Relaxed crystal structures

K2PdI3Cl (Amm2), relaxed in r2SCAN+rVV10:
{"group": "Amm2", "cell": {"a": 4.388, "b": 9.997, "c": 11.613}, "sites": [["K", "4d", 0, 0.2233, 0], ["Pd", "2b", 0.5, 0, 0.2447], ["I", "2b", 0.5, 0, 0.4669], ["I", "4e", 0.5, 0.2358, 0.747], ["Cl", "2b", 0.5, 0, 0.0391]]}

K2PdF4 (P4/mmm), relaxed in r2SCAN+rVV10:
{"group": "P4/mmm", "cell": {"a": 6.026, "c": 3.391}, "sites": [["Pd", "1a", 0, 0, 0], ["K", "2e", 0, 0.5, 0.5], ["F", "4j", 0.2307, 0.2307, 0]]}

K2PtF4 (P4/mmm), relaxed in r2SCAN+rVV10:
{"group": "P4/mmm", "cell": {"a": 5.979, "c": 3.454}, "sites": [["Pt", "1a", 0, 0, 0], ["K", "2e", 0, 0.5, 0.5], ["F", "4j", 0.2345, 0.2345, 0]]}

KCrO2F3 (Pmm2), relaxed in r2SCAN+rVV10:
{"group": "Pmm2", "cell": {"a": 3.783, "b": 5.387, "c": 5.331}, "sites": [["Cr", "1a", 0, 0, 0.04], ["F", "1c", 0.5, 0, 0.9926], ["O", "2g", 0, 0.2304, 0.2232], ["F", "2g", 0, 0.2224, 0.7631], ["K", "1d", 0.5, 0.5, 0.5762]]}

KOsO4Cl (F-43m), relaxed in r2SCAN+rVV10:
{"group": "F-43m", "cell": {"a": 7.899}, "sites": [["Os", "4a", 0, 0, 0], ["K", "4b", 0.5, 0.5, 0.5], ["Cl", "4d", 0.75, 0.75, 0.75], ["O", "16e", 0.1243, 0.1243, 0.1243]]}

KRuO4F (R3), relaxed in r2SCAN+rVV10:
{"group": "R3", "cell": {"a": 4.988, "c": 14.195}, "sites": [["Ru", "3a", 0, 0, 0], ["O", "3a", 0, 0, 0.1202], ["F", "3a", 0, 0, 0.8453], ["K", "3a", 0, 0, 0.4886], ["O", "9b", 0.3291, -0.0084, 0.9768]]}

K2PdBrF3 (Amm2), relaxed in r2SCAN+rVV10:
{"group": "Amm2", "cell": {"a": 3.608, "b": 9.934, "c": 7.593}, "sites": [["K", "4d", 0, 0.2953, 0], ["Pd", "2b", 0.5, 0, 0.21], ["F", "2b", 0.5, 0, 0.4758], ["F", "4e", 0.5, 0.1984, 0.2215], ["Br", "2b", 0.5, 0, 0.8951]]}

K2PdClF3 (Amm2), relaxed in r2SCAN+rVV10:
{"group": "Amm2", "cell": {"a": 3.545, "b": 9.595, "c": 7.833}, "sites": [["K", "4d", 0, 0.2844, 0], ["Pd", "2b", 0.5, 0, 0.2235], ["F", "2b", 0.5, 0, 0.4796], ["F", "4e", 0.5, 0.2053, 0.2323], ["Cl", "2b", 0.5, 0, 0.9342]]}

KNaPdF4 (Pmmm), relaxed in r2SCAN+rVV10:
{"group": "Pmmm", "cell": {"a": 6.046, "b": 5.638, "c": 3.163}, "sites": [["Pd", "1a", 0, 0, 0], ["K", "1d", 0.5, 0, 0.5], ["Na", "1g", 0, 0.5, 0.5], ["F", "4y", 0.2222, 0.2536, 0]]}

K2PdBrF3 (Pmc21), relaxed in r2SCAN+rVV10:
{"group": "Pmc2_1", "cell": {"a": 3.615, "b": 6.237, "c": 12.088}, "sites": [["Pd", "2a", 0, 0.1367, 0], ["Br", "2a", 0, 0.3746, 0.1556], ["F", "2a", 0, 0.9332, 0.8714], ["F", "2a", 0, 0.3722, 0.89], ["F", "2a", 0, 0.8797, 0.0948], ["K", "2b", 0.5, 0.6564, 0.9544], ["K", "2b", 0.5, 0.8546, 0.2514]]}

K2PdBrF3 (Pma2), relaxed in r2SCAN+rVV10:
{"group": "Pma2", "cell": {"a": 7.19, "b": 6.466, "c": 6.207}, "sites": [["Pd", "2c", 0.25, 1.0313, 0], ["Br", "2c", 0.25, 0.3296, 0.2322], ["F", "2c", 0.25, 0.792, 0.7856], ["F", "2c", 0.25, 0.2157, 0.7439], ["F", "2c", 0.25, 0.8455, 0.2472], ["K", "2a", 0, 0, 0.5113], ["K", "2b", 0, 0.5, 0.839]]}
